Relaxed structures: Re(0001) on Ta-ended Ta2N(0001) (ε-Fe2N structure)

The metal film is strained to fit the substrate, and the learned potential PET-MAD placed it. DFT then relaxed the substrate's upper half and the film's two nearest planes, with the rest of the film rigid.

The substrate's slab alone (36 N and 72 Ta atoms), relaxed in r2SCAN+rVV10:
108
Lattice="5.2789 0 0 0 27.4301 0 0 0 28.3612" pbc="T T F"
N 2.64 1.524 5.5
N 0.001 3.048 5.5
N 0 6.095 5.5
N 2.64 7.62 5.5
N 2.64 10.667 5.5
N 0.001 12.191 5.5
N 0 15.239 5.5
N 2.64 16.763 5.5
N 2.64 19.81 5.5
N 0.001 21.335 5.5
N 0 24.382 5.5
N 2.64 25.906 5.5
Ta 3.474 0 6.427
Ta 0.903 1.564 6.427
Ta 3.543 3.007 6.427
Ta 0.834 4.572 6.427
Ta 3.543 6.136 6.427
Ta 0.903 7.578 6.427
Ta 3.474 9.143 6.427
Ta 0.903 10.707 6.427
Ta 3.543 12.15 6.427
Ta 0.834 13.715 6.427
Ta 3.543 15.279 6.427
Ta 0.903 16.722 6.427
Ta 3.474 18.287 6.427
Ta 0.903 19.851 6.427
Ta 3.543 21.293 6.427
Ta 0.834 22.858 6.427
Ta 3.543 24.422 6.427
Ta 0.903 25.865 6.427
N 0 0 7.675
N 2.64 4.571 7.675
N 0 9.143 7.675
N 2.64 13.715 7.675
N 0 18.287 7.675
N 2.64 22.858 7.675
Ta 1.759 0 8.859
Ta 4.399 1.523 8.859
Ta 1.76 3.049 8.859
Ta 4.398 4.572 8.859
Ta 1.76 6.095 8.859
Ta 4.399 7.62 8.859
Ta 1.759 9.143 8.859
Ta 4.4 10.667 8.859
Ta 1.76 12.192 8.859
Ta 4.398 13.715 8.859
Ta 1.76 15.238 8.859
Ta 4.399 16.764 8.859
Ta 1.759 18.287 8.859
Ta 4.399 19.81 8.859
Ta 1.76 21.335 8.859
Ta 4.398 22.858 8.859
Ta 1.76 24.382 8.859
Ta 4.399 25.907 8.859
N 2.64 1.524 10.122
N 0 3.047 10.122
N 0 6.096 10.122
N 2.639 7.619 10.122
N 2.64 10.668 10.122
N 0 12.191 10.122
N 0 15.239 10.122
N 2.639 16.762 10.122
N 2.64 19.811 10.122
N 0 21.334 10.122
N 0 24.383 10.122
N 2.639 25.906 10.122
Ta 3.531 0 11.357
Ta 0.874 1.513 11.361
Ta 3.514 3.059 11.361
Ta 0.892 4.571 11.357
Ta 3.514 6.084 11.361
Ta 0.874 7.63 11.361
Ta 3.531 9.143 11.357
Ta 0.874 10.656 11.361
Ta 3.514 12.202 11.361
Ta 0.892 13.715 11.357
Ta 3.514 15.228 11.361
Ta 0.874 16.774 11.361
Ta 3.531 18.286 11.357
Ta 0.874 19.799 11.361
Ta 3.514 21.345 11.361
Ta 0.892 22.858 11.357
Ta 3.514 24.371 11.361
Ta 0.874 25.917 11.361
N 5.274 0 12.604
N 2.635 4.572 12.604
N 5.274 9.143 12.604
N 2.635 13.715 12.604
N 5.274 18.287 12.604
N 2.635 22.858 12.604
Ta 1.832 0 13.73
Ta 4.347 1.597 13.721
Ta 1.708 2.974 13.721
Ta 4.471 4.572 13.73
Ta 1.708 6.169 13.721
Ta 4.347 7.546 13.721
Ta 1.832 9.143 13.73
Ta 4.347 10.74 13.721
Ta 1.708 12.118 13.721
Ta 4.471 13.715 13.73
Ta 1.708 15.312 13.721
Ta 4.347 16.69 13.721
Ta 1.832 18.287 13.73
Ta 4.347 19.884 13.721
Ta 1.708 21.261 13.721
Ta 4.471 22.858 13.73
Ta 1.708 24.456 13.721
Ta 4.347 25.833 13.721

The strained film alone (88 Re atoms), relaxed in r2SCAN+rVV10:
88
Lattice="5.2789 0 0 0 27.4301 0 0 0 28.3612" pbc="T T F"
Re 0.57 1.753 16.061
Re 3.21 1.753 16.061
Re 2.01 4.246 16.061
Re 4.649 4.246 16.061
Re 0.81 6.74 16.061
Re 3.45 6.74 16.061
Re 2.25 9.234 16.061
Re 4.889 9.234 16.061
Re 1.05 11.727 16.061
Re 3.69 11.727 16.061
Re 2.49 14.221 16.061
Re 5.129 14.221 16.061
Re 1.29 16.715 16.061
Re 3.929 16.715 16.061
Re 0.09 19.208 16.061
Re 2.73 19.208 16.061
Re 1.53 21.702 16.061
Re 4.169 21.702 16.061
Re 0.33 24.196 16.061
Re 2.97 24.196 16.061
Re 1.77 26.689 16.061
Re 4.409 26.689 16.061
Re 1.85 0.885 18.158
Re 4.49 0.885 18.158
Re 0.651 3.378 18.158
Re 3.29 3.378 18.158
Re 2.09 5.872 18.158
Re 4.73 5.872 18.158
Re 0.89 8.366 18.158
Re 3.53 8.366 18.158
Re 2.33 10.859 18.158
Re 4.97 10.859 18.158
Re 1.13 13.353 18.158
Re 3.77 13.353 18.158
Re 2.57 15.846 18.158
Re 5.21 15.846 18.158
Re 1.37 18.34 18.158
Re 4.01 18.34 18.158
Re 0.171 20.834 18.158
Re 2.81 20.834 18.158
Re 1.61 23.327 18.158
Re 4.25 23.327 18.158
Re 0.411 25.821 18.158
Re 3.05 25.821 18.158
Re 0.534 1.763 20.441
Re 3.173 1.763 20.441
Re 1.974 4.257 20.441
Re 4.613 4.257 20.441
Re 0.774 6.75 20.441
Re 3.413 6.75 20.441
Re 2.214 9.244 20.441
Re 4.853 9.244 20.441
Re 1.014 11.737 20.441
Re 3.653 11.737 20.441
Re 2.454 14.231 20.441
Re 5.093 14.231 20.441
Re 1.254 16.725 20.441
Re 3.893 16.725 20.441
Re 0.054 19.218 20.441
Re 2.694 19.218 20.441
Re 1.494 21.712 20.441
Re 4.133 21.712 20.441
Re 0.294 24.206 20.441
Re 2.934 24.206 20.441
Re 1.734 26.699 20.441
Re 4.373 26.699 20.441
Re 1.814 0.932 22.666
Re 4.453 0.932 22.666
Re 0.614 3.425 22.666
Re 3.253 3.425 22.666
Re 2.054 5.919 22.666
Re 4.693 5.919 22.666
Re 0.854 8.413 22.666
Re 3.493 8.413 22.666
Re 2.294 10.906 22.666
Re 4.933 10.906 22.666
Re 1.094 13.4 22.666
Re 3.733 13.4 22.666
Re 2.534 15.894 22.666
Re 5.173 15.894 22.666
Re 1.334 18.387 22.666
Re 3.973 18.387 22.666
Re 0.134 20.881 22.666
Re 2.774 20.881 22.666
Re 1.574 23.375 22.666
Re 4.213 23.375 22.666
Re 0.374 25.868 22.666
Re 3.013 25.868 22.666
